Relaxed structures: P63/mmc Zr3Al3C5(0001) on Fm-3m TiN(100)

7 cells of Zr3Al3C5(0001) on 8 of TiN(100), with [1-100] along [011]; the film is strained by +3.3% and +2.3% in the plane and −1.4% along its normal. The learned potential PET-MAD placed the film on the substrate, for up to three pairs of terminations. DFT then relaxed up to 6 Å on each side of the interface, with the rest of the substrate held and the rest of the film rigid, and the same atoms of each slab alone.

The interface (21 Al, 35 C, 48 N, 48 Ti and 21 Zr atoms), relaxed in r2SCAN+rVV10:
173
Lattice="-5.9858 0 0 -2.9929 -11.9716 0 0 0 38.4" pbc="T T F"
N -5.984 -8.979 6.972
N -2.991 -8.979 6.972
N -5.984 -5.986 6.972
N -2.991 -5.986 6.972
N -5.984 -2.993 6.972
N -2.991 -2.993 6.972
N -5.984 0 6.972
N -2.991 0 6.972
Ti -7.482 -10.478 7.154
Ti -4.489 -10.478 7.154
Ti -7.482 -7.485 7.154
Ti -4.489 -7.485 7.154
Ti -4.489 -4.492 7.154
Ti -1.496 -4.492 7.154
Ti -4.489 -1.499 7.154
Ti -1.496 -1.499 7.154
N -7.482 -10.477 9.135
N -4.49 -10.477 9.135
N -7.482 -7.484 9.135
N -4.49 -7.484 9.135
N -4.49 -4.491 9.135
N -1.497 -4.491 9.135
N -4.49 -1.498 9.135
N -1.497 -1.498 9.135
Ti -5.988 -8.981 9.155
Ti -2.995 -8.981 9.155
Ti -5.988 -5.988 9.155
Ti -2.995 -5.988 9.155
Ti -5.988 -2.995 9.155
Ti -2.995 -2.995 9.155
Ti -2.995 -0.002 9.155
Ti -0.002 -0.002 9.155
Ti -7.485 -10.475 11.235
Ti -4.492 -10.475 11.235
Ti -7.485 -7.482 11.235
Ti -4.492 -7.482 11.235
Ti -4.492 -4.49 11.235
Ti -1.499 -4.49 11.235
Ti -4.492 -1.497 11.235
Ti -1.499 -1.497 11.235
N -5.986 -8.98 11.265
N -2.993 -8.98 11.265
N -5.986 -5.987 11.265
N -2.993 -5.987 11.265
N -5.986 -2.994 11.265
N -2.993 -2.994 11.265
N -2.993 -0.001 11.265
N -0.001 -0.001 11.265
N -7.481 -10.476 13.339
N -7.485 -7.479 13.348
N -4.489 -7.483 13.34
N -4.487 -4.49 13.34
N -4.486 -1.497 13.339
Ti -5.984 -11.968 13.373
N -4.493 -10.479 13.35
Ti -5.987 -8.968 13.388
Ti -2.993 -8.991 13.391
Ti -5.989 -5.973 13.403
Ti -2.991 -5.991 13.374
N -1.504 -4.489 13.357
Ti -5.992 -2.993 13.405
Ti -2.992 -2.994 13.376
N -1.504 -1.499 13.358
Ti -0.004 -0.013 13.404
N -5.984 -11.966 15.494
Ti -7.478 -10.498 15.454
Ti -4.505 -10.462 15.472
N -5.989 -8.968 15.491
N -2.997 -8.991 15.491
Ti -7.496 -7.499 15.469
Ti -4.486 -7.46 15.455
N -5.994 -5.978 15.508
N -2.991 -5.994 15.495
Ti -4.475 -4.479 15.46
Ti -1.519 -4.497 15.49
N -5.995 -2.994 15.527
N -2.989 -2.995 15.496
Ti -4.475 -1.506 15.46
Ti -1.519 -1.494 15.49
N -0.009 -0.009 15.51
N -7.468 -10.498 17.511
N -4.481 -7.46 17.514
N -4.448 -4.49 17.496
N -4.444 -1.497 17.495
N -4.522 -10.434 17.591
Ti -2.98 -9.128 17.579
Ti -5.981 -8.829 17.591
N -7.512 -7.526 17.584
Ti -5.95 -5.867 17.559
N -1.542 -4.512 17.607
Ti -5.954 -2.982 17.57
N -1.543 -1.481 17.605
Ti -5.949 -0.11 17.555
Ti -6.016 -11.862 17.704
Ti -3.016 -6.113 17.701
Ti -3.038 -3.003 17.706
Al -1.753 -4.666 19.692
Al -1.754 -1.365 19.687
Al -4.754 -9.979 19.785
Al -7.752 -8.041 19.831
C -5.817 -11.666 19.868
C -2.805 -9.75 19.886
C -5.797 -8.272 19.881
C -2.823 -6.341 19.869
C -5.805 -4.783 19.909
C -2.83 -3.015 19.869
C -5.805 -1.276 19.906
Al -7.792 -11.511 20.148
Al -4.797 -6.513 20.136
Al -4.801 -3.029 20.188
Al -5.75 -11.621 21.872
Al -2.852 -9.757 21.875
Al -5.834 -8.266 21.873
Al -2.762 -6.388 21.873
Al -5.884 -4.774 21.902
Al -2.746 -3.02 21.873
Al -5.886 -1.282 21.903
C -7.806 -11.535 22.463
C -4.811 -6.487 22.47
C -4.817 -3.026 22.456
C -4.813 -9.899 22.621
C -7.805 -8.117 22.604
C -1.831 -4.718 22.655
C -1.832 -1.324 22.656
Zr -3.843 -11.564 24.132
Zr -6.821 -9.865 24.121
Zr -3.83 -8.156 24.121
Zr -6.835 -6.456 24.131
Zr -3.816 -4.734 24.115
Zr -0.851 -3.025 24.14
Zr -3.816 -1.314 24.115
C -5.822 -11.574 25.343
C -2.829 -9.864 25.343
C -5.822 -8.154 25.343
C -2.829 -6.444 25.343
C -5.822 -4.733 25.343
C -2.829 -3.023 25.343
C -5.822 -1.313 25.343
Zr -7.817 -11.575 26.71
Zr -4.824 -9.865 26.71
Zr -7.817 -8.154 26.71
Zr -4.824 -6.444 26.71
Zr -1.831 -4.734 26.71
Zr -4.824 -3.024 26.71
Zr -1.831 -1.313 26.71
C -3.828 -11.575 28.096
C -6.821 -9.865 28.096
C -3.828 -8.155 28.096
C -6.821 -6.444 28.096
C -3.828 -4.734 28.096
C -0.835 -3.024 28.096
C -3.828 -1.314 28.096
Zr -5.82 -11.574 29.267
Zr -2.827 -9.864 29.267
Zr -5.82 -8.154 29.267
Zr -2.827 -6.444 29.267
Zr -5.82 -4.733 29.267
Zr -2.827 -3.023 29.267
Zr -5.82 -1.313 29.267
C -7.827 -11.572 31.054
C -4.835 -9.862 31.054
C -7.827 -8.151 31.054
C -4.835 -6.441 31.054
C -1.842 -4.731 31.054
C -4.835 -3.021 31.054
C -1.842 -1.31 31.054
Al -3.833 -11.571 31.446
Al -6.825 -9.861 31.446
Al -3.833 -8.151 31.446
Al -6.825 -6.441 31.446
Al -3.833 -4.731 31.446
Al -0.84 -3.02 31.446
Al -3.832 -1.31 31.446

The strained slab of P63/mmc Zr3Al3C5(0001) alone (21 Al, 35 C and 21 Zr atoms), relaxed in r2SCAN+rVV10:
77
Lattice="-5.9858 0 0 -2.9929 -11.9716 0 0 0 25.6" pbc="T T F"
Al -7.803 -11.578 6.908
Al -4.809 -9.868 6.908
Al -7.802 -8.157 6.908
Al -4.81 -6.447 6.908
Al -1.818 -4.737 6.907
Al -4.811 -3.027 6.907
Al -1.817 -1.317 6.907
C -5.819 -11.576 7.071
C -2.825 -9.866 7.071
C -5.818 -8.156 7.071
C -2.826 -6.445 7.071
C -5.819 -4.735 7.071
C -2.827 -3.025 7.071
C -5.819 -1.315 7.071
Al -5.813 -11.575 9.035
Al -2.82 -9.865 9.035
Al -5.813 -8.155 9.035
Al -2.82 -6.445 9.035
Al -5.813 -4.734 9.035
Al -2.82 -3.024 9.035
Al -5.813 -1.314 9.035
C -7.811 -11.575 9.905
C -4.818 -9.865 9.905
C -7.811 -8.155 9.905
C -4.818 -6.445 9.905
C -1.825 -4.735 9.904
C -4.818 -3.024 9.904
C -1.825 -1.314 9.904
Zr -3.827 -11.574 11.31
Zr -6.82 -9.864 11.31
Zr -3.827 -8.154 11.31
Zr -6.82 -6.444 11.31
Zr -3.827 -4.733 11.31
Zr -0.834 -3.023 11.31
Zr -3.827 -1.313 11.31
C -5.819 -11.575 12.598
C -2.826 -9.864 12.598
C -5.819 -8.154 12.598
C -2.826 -6.444 12.598
C -5.819 -4.734 12.598
C -2.826 -3.024 12.598
C -5.819 -1.313 12.598
Zr -7.814 -11.575 13.965
Zr -4.821 -9.865 13.965
Zr -7.814 -8.155 13.965
Zr -4.821 -6.445 13.965
Zr -1.828 -4.734 13.965
Zr -4.821 -3.024 13.965
Zr -1.828 -1.314 13.965
C -3.825 -11.575 15.351
C -6.818 -9.865 15.351
C -3.825 -8.155 15.351
C -6.818 -6.445 15.351
C -3.825 -4.735 15.351
C -0.832 -3.024 15.351
C -3.825 -1.314 15.351
Zr -5.817 -11.575 16.522
Zr -2.824 -9.865 16.522
Zr -5.817 -8.155 16.522
Zr -2.824 -6.444 16.522
Zr -5.817 -4.734 16.522
Zr -2.824 -3.024 16.522
Zr -5.817 -1.314 16.522
C -7.824 -11.572 18.309
C -4.832 -9.862 18.309
C -7.824 -8.152 18.309
C -4.832 -6.442 18.309
C -1.839 -4.731 18.309
C -4.832 -3.021 18.309
C -1.839 -1.311 18.309
Al -3.83 -11.572 18.701
Al -6.822 -9.862 18.701
Al -3.83 -8.152 18.701
Al -6.822 -6.441 18.701
Al -3.83 -4.731 18.701
Al -0.837 -3.021 18.701
Al -3.83 -1.311 18.701

The interface (21 Al, 35 C, 48 N, 48 Ti and 21 Zr atoms), relaxed in r2SCAN+rVV10:
173
Lattice="-5.9858 0 0 -2.9929 -11.9716 0 0 0 38.4" pbc="T T F"
N -5.984 -8.979 6.919
N -2.991 -8.979 6.919
N -5.984 -5.986 6.919
N -2.991 -5.986 6.919
N -5.984 -2.993 6.919
N -2.991 -2.993 6.919
N -5.984 0 6.919
N -2.991 0 6.919
Ti -7.482 -10.478 7.101
Ti -4.489 -10.478 7.101
Ti -7.482 -7.485 7.101
Ti -4.489 -7.485 7.101
Ti -4.489 -4.492 7.101
Ti -1.496 -4.492 7.101
Ti -4.489 -1.499 7.101
Ti -1.496 -1.499 7.101
N -7.482 -10.477 9.082
N -4.49 -10.477 9.082
Ti -5.988 -8.981 9.102
Ti -2.995 -8.981 9.102
N -7.482 -7.484 9.082
N -4.49 -7.484 9.082
Ti -5.988 -5.988 9.102
Ti -2.995 -5.988 9.102
N -4.49 -4.491 9.082
N -1.497 -4.491 9.082
Ti -5.988 -2.995 9.102
Ti -2.995 -2.995 9.102
N -4.49 -1.498 9.082
N -1.497 -1.498 9.082
Ti -2.995 -0.002 9.102
Ti -0.002 -0.002 9.102
Ti -7.485 -10.475 11.182
Ti -4.492 -10.475 11.182
N -5.986 -8.98 11.212
N -2.993 -8.98 11.212
Ti -7.485 -7.482 11.182
Ti -4.492 -7.482 11.182
N -5.986 -5.987 11.212
N -2.993 -5.987 11.212
Ti -4.492 -4.49 11.182
Ti -1.499 -4.49 11.182
N -5.986 -2.994 11.212
N -2.993 -2.994 11.212
Ti -4.492 -1.497 11.182
Ti -1.499 -1.497 11.182
N -2.993 -0.001 11.212
N -0.001 -0.001 11.212
Ti -5.981 -11.969 13.341
N -7.482 -10.474 13.3
N -4.491 -10.475 13.301
Ti -5.989 -8.974 13.35
Ti -2.995 -8.984 13.35
N -7.484 -7.484 13.302
N -4.489 -7.485 13.299
Ti -5.991 -5.985 13.335
Ti -2.987 -5.991 13.342
N -4.489 -4.492 13.28
N -1.498 -4.491 13.292
Ti -5.991 -2.994 13.325
Ti -2.985 -2.994 13.333
N -4.489 -1.496 13.28
N -1.498 -1.497 13.292
Ti -0.007 -0.002 13.335
N -5.988 -11.968 15.421
Ti -7.483 -10.484 15.441
Ti -4.498 -10.458 15.435
N -5.989 -8.976 15.418
N -2.996 -8.982 15.419
Ti -7.494 -7.499 15.435
Ti -4.486 -7.474 15.443
N -5.99 -5.987 15.396
N -2.993 -5.989 15.421
Ti -4.474 -4.485 15.4
Ti -1.514 -4.493 15.41
N -5.991 -2.994 15.39
N -2.992 -2.992 15.428
Ti -4.476 -1.502 15.4
Ti -1.513 -1.491 15.409
N -0.004 0 15.397
Ti -6.005 -11.954 17.443
Ti -2.984 -9.048 17.424
Ti -5.975 -8.909 17.423
Ti -3.011 -6.003 17.443
Ti -5.977 -5.91 17.369
Ti -5.963 -2.993 17.362
Ti -5.979 -0.076 17.369
N -4.482 -4.497 17.501
Ti -3.053 -2.994 17.477
N -4.482 -1.488 17.5
N -7.484 -10.525 17.638
N -4.492 -7.433 17.639
N -4.5 -10.435 17.688
N -7.492 -7.522 17.687
N -1.51 -4.499 17.68
N -1.511 -1.488 17.681
Al -4.663 -9.992 19.63
Al -7.655 -7.965 19.63
Al -1.67 -4.644 19.619
Al -1.67 -1.342 19.619
Al -7.672 -11.372 19.662
Al -4.679 -6.584 19.662
Al -4.729 -2.992 19.757
C -5.726 -11.627 20.227
C -2.732 -6.33 20.228
C -2.738 -2.993 20.209
C -2.722 -9.71 20.267
C -5.715 -8.246 20.268
C -5.711 -4.773 20.339
C -5.712 -1.211 20.338
Zr -3.745 -4.727 21.849
Zr -3.746 -1.256 21.849
Zr -3.714 -11.577 21.894
Zr -6.712 -9.79 21.877
Zr -3.719 -8.165 21.876
Zr -6.707 -6.377 21.894
Zr -6.724 -2.992 21.913
C -7.719 -11.535 23.091
C -4.723 -9.836 23.089
C -7.716 -8.119 23.088
C -4.727 -6.42 23.093
C -1.731 -4.702 23.092
C -4.735 -2.992 23.091
C -1.731 -1.281 23.093
Zr -5.726 -11.542 24.466
Zr -2.727 -9.837 24.476
Zr -5.719 -8.117 24.476
Zr -2.734 -6.411 24.466
Zr -5.718 -4.699 24.481
Zr -2.74 -2.991 24.462
Zr -5.719 -1.283 24.481
C -3.724 -11.543 25.845
C -6.717 -9.833 25.845
C -3.724 -8.123 25.845
C -6.717 -6.412 25.845
C -3.724 -4.702 25.845
C -6.717 -2.992 25.845
C -3.724 -1.282 25.845
Zr -7.717 -11.542 27.072
Zr -4.724 -9.832 27.072
Zr -7.717 -8.122 27.072
Zr -4.724 -6.412 27.072
Zr -1.731 -4.701 27.072
Zr -4.724 -2.991 27.072
Zr -1.731 -1.281 27.072
C -5.717 -11.542 28.487
C -2.724 -9.832 28.487
C -5.717 -8.122 28.487
C -2.724 -6.411 28.487
C -5.717 -4.701 28.487
C -2.724 -2.991 28.487
C -5.717 -1.281 28.487
Al -3.72 -11.542 29.347
Al -6.713 -9.832 29.347
Al -3.72 -8.122 29.347
Al -6.713 -6.412 29.347
Al -3.72 -4.701 29.347
Al -6.713 -2.991 29.347
Al -3.72 -1.281 29.347
C -3.729 -11.543 31.311
C -6.722 -9.833 31.311
C -3.729 -8.123 31.311
C -6.722 -6.412 31.311
C -3.729 -4.702 31.311
C -6.722 -2.992 31.311
C -3.729 -1.282 31.311
Al -5.717 -11.543 31.479
Al -2.724 -9.833 31.479
Al -5.717 -8.123 31.479
Al -2.724 -6.412 31.479
Al -5.717 -4.702 31.479
Al -2.724 -2.992 31.479
Al -5.717 -1.282 31.479

The strained slab of P63/mmc Zr3Al3C5(0001) alone (21 Al, 35 C and 21 Zr atoms), relaxed in r2SCAN+rVV10:
77
Lattice="-5.9858 0 0 -2.9929 -11.9716 0 0 0 25.6" pbc="T T F"
Al -7.717 -11.546 6.911
Al -4.724 -9.835 6.911
Al -7.717 -8.125 6.911
Al -4.724 -6.415 6.911
Al -1.731 -4.704 6.911
Al -4.724 -2.994 6.911
Al -1.731 -1.284 6.911
C -5.725 -11.545 7.36
C -2.732 -9.836 7.36
C -5.726 -8.125 7.36
C -2.732 -6.414 7.36
C -5.725 -4.705 7.361
C -2.733 -2.995 7.36
C -5.726 -1.284 7.36
Zr -3.716 -11.545 9.114
Zr -6.709 -9.835 9.114
Zr -3.716 -8.124 9.114
Zr -6.709 -6.414 9.114
Zr -3.716 -4.704 9.114
Zr -6.709 -2.994 9.114
Zr -3.716 -1.283 9.114
C -7.709 -11.545 10.279
C -4.716 -9.835 10.279
C -7.709 -8.125 10.279
C -4.716 -6.414 10.279
C -1.723 -4.704 10.279
C -4.716 -2.994 10.279
C -1.723 -1.284 10.279
Zr -5.713 -11.545 11.668
Zr -2.72 -9.835 11.668
Zr -5.713 -8.125 11.668
Zr -2.72 -6.414 11.668
Zr -5.713 -4.704 11.668
Zr -2.72 -2.994 11.668
Zr -5.713 -1.284 11.668
C -3.715 -11.546 13.04
C -6.707 -9.836 13.04
C -3.715 -8.126 13.04
C -6.707 -6.416 13.04
C -3.715 -4.706 13.04
C -6.707 -2.995 13.04
C -3.715 -1.285 13.04
Zr -7.707 -11.546 14.267
Zr -4.714 -9.836 14.267
Zr -7.707 -8.125 14.267
Zr -4.714 -6.415 14.267
Zr -1.722 -4.705 14.267
Zr -4.714 -2.995 14.267
Zr -1.722 -1.284 14.267
C -5.707 -11.546 15.682
C -2.714 -9.835 15.682
C -5.707 -8.125 15.682
C -2.714 -6.415 15.682
C -5.707 -4.705 15.682
C -2.714 -2.995 15.682
C -5.707 -1.284 15.682
Al -3.711 -11.546 16.542
Al -6.704 -9.836 16.542
Al -3.711 -8.125 16.542
Al -6.704 -6.415 16.542
Al -3.711 -4.705 16.542
Al -6.704 -2.995 16.542
Al -3.711 -1.284 16.542
C -3.72 -11.547 18.506
C -6.713 -9.836 18.506
C -3.72 -8.126 18.506
C -6.713 -6.416 18.506
C -3.72 -4.706 18.506
C -6.713 -2.995 18.506
C -3.72 -1.285 18.506
Al -5.708 -11.547 18.674
Al -2.715 -9.836 18.674
Al -5.708 -8.126 18.674
Al -2.715 -6.416 18.674
Al -5.708 -4.706 18.674
Al -2.715 -2.995 18.674
Al -5.708 -1.285 18.674
